Relaxed point defects in ZnBe3Se4 (P-43m)

Each is one defect in a periodic cell, named by the atoms that it adds and removes. Nearby atoms may have rearranged, and its site needn't be the most stable one. Unless it was free, the lattice is the bulk crystal's, which may come from another functional.

Ge in place of one Se atom (Be48GeSe63Zn16, charge -1, atomic moments summing to 0.6 μB), relaxed in r2SCAN:
128
Lattice="10.5863 10.5863 0 10.5863 0 -10.5863 0 10.5863 -10.5863" pbc="T T T"
Zn 15.868 15.867 -21.164
Be 18.548 18.545 -21.158
Se 14.467 14.473 -19.806
Se 17.27 17.268 -19.791
Se 19.821 19.818 -19.788
Ge 12.016 12.032 -19.686
Be 10.59 7.943 -18.518
Be 7.953 10.594 -18.517
Be 15.845 13.224 -18.531
Be 13.226 15.856 -18.529
Be 15.881 18.522 -18.525
Se 14.489 11.963 -17.26
Se 11.967 14.502 -17.253
Se 17.257 14.483 -17.278
Se 14.492 17.259 -17.275
Se 19.777 17.261 -17.272
Se 17.272 19.775 -17.273
Se 11.975 9.154 -17.239
Se 9.159 11.98 -17.235
Be 7.942 7.937 -15.874
Be 13.223 7.927 -15.867
Zn 10.583 10.583 -15.91
Be 7.927 13.224 -15.865
Be 13.231 13.232 -15.892
Be 18.517 13.234 -15.882
Zn 15.881 15.877 -15.889
Be 13.238 18.516 -15.882
Se 11.963 6.672 -14.496
Se 9.199 9.202 -14.494
Se 14.5 9.2 -14.493
Se 6.671 11.963 -14.495
Se 11.965 11.965 -14.503
Se 17.27 11.971 -14.49
Se 9.196 14.503 -14.49
Se 14.498 14.492 -14.497
Se 19.778 14.497 -14.509
Se 11.974 17.267 -14.49
Se 17.265 17.259 -14.498
Se 14.503 19.775 -14.51
Be 7.941 5.293 -13.234
Be 13.222 5.297 -13.242
Be 10.578 7.936 -13.234
Be 15.883 7.944 -13.226
Be 7.934 10.579 -13.233
Be 13.228 10.583 -13.243
Be 18.539 10.598 -13.223
Be 10.582 13.227 -13.244
Be 15.882 13.233 -13.234
Be 21.168 13.242 -13.241
Be 7.939 15.883 -13.225
Be 13.238 15.875 -13.237
Be 10.598 18.532 -13.227
Be 15.883 18.519 -13.236
Be 13.249 21.167 -13.245
Se 11.968 3.925 -12.02
Se 9.196 6.679 -11.973
Se 14.495 6.68 -11.973
Se 6.677 9.194 -11.977
Se 11.974 9.195 -11.977
Se 17.277 9.204 -11.968
Se 3.922 11.967 -12.018
Se 9.196 11.972 -11.974
Se 14.488 11.971 -11.977
Se 19.793 11.986 -11.972
Se 6.677 14.493 -11.974
Se 11.974 14.483 -11.981
Se 17.27 14.489 -11.98
Se 9.206 17.271 -11.967
Se 14.497 17.257 -11.98
Se 11.998 19.777 -11.983
Be 7.951 2.657 -10.574
Zn 10.582 5.266 -10.595
Be 2.663 7.936 -10.579
Be 7.934 7.936 -10.587
Be 13.226 7.928 -10.584
Zn 5.263 10.58 -10.597
Zn 10.587 10.585 -10.594
Zn 15.878 10.585 -10.591
Zn 0.094 10.651 -10.588
Be 7.925 13.224 -10.585
Be 13.234 13.231 -10.586
Zn 10.587 15.87 -10.593
Zn 15.881 15.87 -10.596
Se 9.171 3.934 -9.193
Se 6.672 6.674 -9.207
Se 11.964 6.666 -9.207
Se 3.927 9.168 -9.198
Se 9.2 9.201 -9.204
Se 14.491 9.197 -9.204
Se 6.661 11.964 -9.208
Se 11.971 11.969 -9.201
Se 17.265 11.969 -9.203
Se 9.195 14.487 -9.205
Se 14.495 14.49 -9.201
Se 11.969 17.257 -9.204
Be 7.931 5.299 -7.95
Be 5.293 7.93 -7.951
Be 2.596 10.546 -7.967
Be 5.3 2.645 -7.94
Be 10.563 2.623 -7.95
Be 2.647 5.294 -7.942
Be 10.582 7.927 -7.945
Be 7.924 10.582 -7.947
Be 13.234 10.581 -7.94
Be 10.581 13.231 -7.94
Be 7.933 15.874 -7.939
Se 6.677 3.906 -6.679
Se 3.905 6.674 -6.677
Se 9.194 6.684 -6.674
Se 6.68 9.194 -6.679
Se 11.974 9.189 -6.689
Se 9.19 11.97 -6.689
Se 14.491 11.973 -6.684
Se 11.976 14.486 -6.686
Be 2.646 2.643 -5.288
Zn 5.294 5.293 -5.299
Zn 10.589 5.298 -5.294
Be 7.941 7.945 -5.286
Zn 5.294 10.596 -5.301
Zn 10.587 10.585 -5.31
Zn 15.883 10.579 -5.31
Zn 10.584 15.876 -5.308
Se 3.908 3.911 -3.915
Se 6.676 6.679 -3.906
Se 9.21 9.209 -3.906
Se 11.968 11.966 -3.917
Be 5.293 2.635 -2.657
Be 2.563 2.574 -0.063

Na in place of one Zn atom (Be24NaSe32Zn7, charge +1), loosely relaxed in r2SCAN:
64
Lattice="10.5863 0 0 0 10.5863 0 0 0 10.5863" pbc="T T T"
Be 7.939 7.941 0.024
Be 2.749 8.016 0.101
Se 1.808 0.859 0.857
Na 9.792 1.102 1.099
Se 9.193 3.931 1.34
Se 6.702 1.367 1.365
Se 3.874 3.85 1.353
Se 6.679 6.613 1.367
Se 1.394 6.702 1.369
Se 4.138 9.087 1.43
Se 9.189 9.144 1.37
Be 5.29 2.617 2.616
Be 2.634 5.303 2.591
Be 7.91 5.294 2.637
Be 10.533 7.928 2.617
Be 2.82 10.409 2.576
Be 7.865 10.424 2.63
Be 5.369 7.819 2.697
Be 10.197 3.053 3.051
Se 3.873 1.354 3.849
Se 1.416 9.167 3.839
Se 9.194 1.342 3.93
Se 1.395 3.889 3.887
Se 6.678 3.877 3.875
Se 3.886 6.635 3.914
Se 9.187 6.653 3.906
Se 6.651 9.144 3.955
Be 2.634 2.595 5.302
Be 7.91 2.639 5.293
Zn 5.303 5.271 5.269
Zn 10.575 5.296 5.295
Be 7.925 7.914 5.291
Be 2.634 7.951 5.277
Zn 0.109 10.556 5.27
Zn 5.237 10.565 5.289
Se 6.679 1.368 6.609
Se 3.887 3.916 6.634
Se 9.201 9.222 6.629
Se 1.395 1.37 6.698
Se 9.188 3.908 6.651
Se 1.365 6.705 6.703
Se 6.662 6.668 6.668
Se 3.853 9.201 6.714
Be 10.25 7.662 7.659
Be 5.369 2.699 7.817
Be 7.938 0.027 7.939
Be 10.533 2.618 7.925
Be 2.633 5.278 7.95
Be 7.926 5.292 7.912
Be 5.275 7.937 7.934
Be 2.747 0.103 8.016
Se 4.138 1.432 9.086
Se 9.19 1.372 9.143
Se 6.65 3.958 9.141
Se 6.723 9.152 9.15
Se 1.415 3.84 9.165
Se 9.203 6.631 9.219
Se 3.855 6.715 9.198
Se 1.591 9.736 9.735
Be 2.82 2.579 10.408
Be 7.865 2.632 10.421
Zn 5.378 10.541 10.539
Zn 0.109 5.272 10.554
Zn 5.237 5.291 10.564

Na in place of one Zn atom (Be48NaSe64Zn15, charge -1), relaxed in r2SCAN:
128
Lattice="10.5863 10.5863 0 10.5863 0 -10.5863 0 10.5863 -10.5863" pbc="T T T"
Be 13.24 13.239 -21.13
Be 18.52 18.519 -21.13
Se 14.514 14.515 -19.779
Se 17.244 17.244 -19.779
Se 12.058 12.058 -19.702
Se 19.701 19.701 -19.702
Be 13.239 10.624 -18.52
Be 10.624 13.238 -18.52
Be 15.879 13.238 -18.518
Be 13.24 15.88 -18.518
Be 18.52 15.879 -18.518
Be 15.878 18.519 -18.518
Be 21.135 18.52 -18.52
Be 18.521 21.134 -18.52
Se 11.975 9.198 -17.274
Se 9.2 11.972 -17.271
Se 17.269 14.49 -17.265
Se 14.492 17.266 -17.262
Se 14.51 11.982 -17.246
Se 11.985 14.508 -17.248
Se 19.777 17.249 -17.246
Se 17.251 19.774 -17.248
Be 13.225 7.947 -15.878
Zn 10.588 10.585 -15.895
Be 7.948 13.225 -15.878
Be 13.24 13.239 -15.872
Be 18.521 13.238 -15.872
Zn 15.881 15.878 -15.889
Be 13.239 18.52 -15.872
Be 18.52 18.519 -15.872
Se 11.969 6.679 -14.492
Se 9.202 9.202 -14.496
Se 14.493 9.203 -14.492
Se 6.68 11.969 -14.491
Se 11.971 11.97 -14.496
Se 17.245 11.976 -14.511
Se 9.203 14.493 -14.491
Se 14.498 14.498 -14.495
Se 19.782 14.513 -14.511
Se 11.977 17.246 -14.51
Se 17.26 17.26 -14.495
Se 14.513 19.782 -14.51
Be 13.226 5.29 -13.225
Be 10.583 7.939 -13.231
Be 15.883 7.946 -13.225
Be 7.941 10.583 -13.231
Be 13.233 10.59 -13.231
Be 18.523 10.623 -13.236
Be 5.289 13.226 -13.226
Be 10.59 13.231 -13.231
Be 15.88 13.238 -13.237
Be 21.136 13.236 -13.236
Be 7.946 15.883 -13.226
Be 13.24 15.88 -13.237
Be 18.52 15.879 -13.238
Be 10.622 18.522 -13.236
Be 15.878 18.519 -13.238
Be 13.237 21.137 -13.236
Se 19.699 12.06 -12.06
Se 12.061 19.698 -12.062
Se 11.977 3.898 -11.974
Se 9.197 6.679 -11.973
Se 14.488 6.684 -11.971
Se 6.682 9.195 -11.976
Se 11.975 9.197 -11.973
Se 17.275 9.196 -11.974
Se 3.9 11.974 -11.971
Se 9.199 11.973 -11.97
Se 14.494 11.975 -11.973
Se 6.687 14.486 -11.974
Se 11.978 14.491 -11.976
Se 17.252 14.507 -11.981
Se 9.198 17.272 -11.971
Se 14.508 17.25 -11.979
Zn 10.587 5.283 -10.596
Be 7.941 7.94 -10.584
Be 13.233 7.94 -10.576
Zn 5.286 10.585 -10.595
Zn 10.588 10.585 -10.595
Zn 15.89 10.585 -10.596
Be 7.941 13.232 -10.575
Be 13.233 13.231 -10.584
Be 18.523 13.236 -10.618
Zn 10.587 15.886 -10.595
Zn 15.88 15.878 -10.591
Be 13.236 18.523 -10.618
Se 9.205 3.904 -9.202
Se 6.68 6.68 -9.202
Se 11.971 6.674 -9.2
Se 3.905 9.205 -9.202
Se 9.204 9.205 -9.202
Se 14.498 9.202 -9.2
Se 6.674 11.971 -9.2
Se 11.968 11.968 -9.202
Se 17.268 11.967 -9.202
Se 9.202 14.498 -9.2
Se 14.493 14.493 -9.202
Se 11.968 17.268 -9.203
Be 7.948 5.289 -7.947
Be 5.289 7.947 -7.946
Be 10.59 7.94 -7.94
Be 7.941 10.591 -7.939
Be 13.232 10.582 -7.94
Be 10.582 13.232 -7.939
Be 15.884 13.224 -7.947
Be 13.226 15.884 -7.947
Se 6.686 3.901 -6.684
Se 3.902 6.684 -6.682
Se 9.199 6.684 -6.683
Se 6.686 9.197 -6.685
Se 11.977 9.195 -6.679
Se 9.197 11.975 -6.676
Se 14.488 11.973 -6.683
Se 11.976 14.486 -6.685
Zn 5.294 5.293 -5.305
Zn 10.584 5.293 -5.301
Be 7.947 7.946 -5.284
Zn 5.295 10.582 -5.301
Zn 10.586 10.586 -5.293
Zn 15.88 10.588 -5.301
Be 13.226 13.226 -5.284
Zn 10.591 15.878 -5.301
Se 3.908 3.909 -3.907
Se 6.677 6.678 -3.907
Se 9.203 9.203 -3.904
Se 11.969 11.969 -3.904
Zn 5.294 5.292 -0.012
Na 10.587 10.585 -0.002
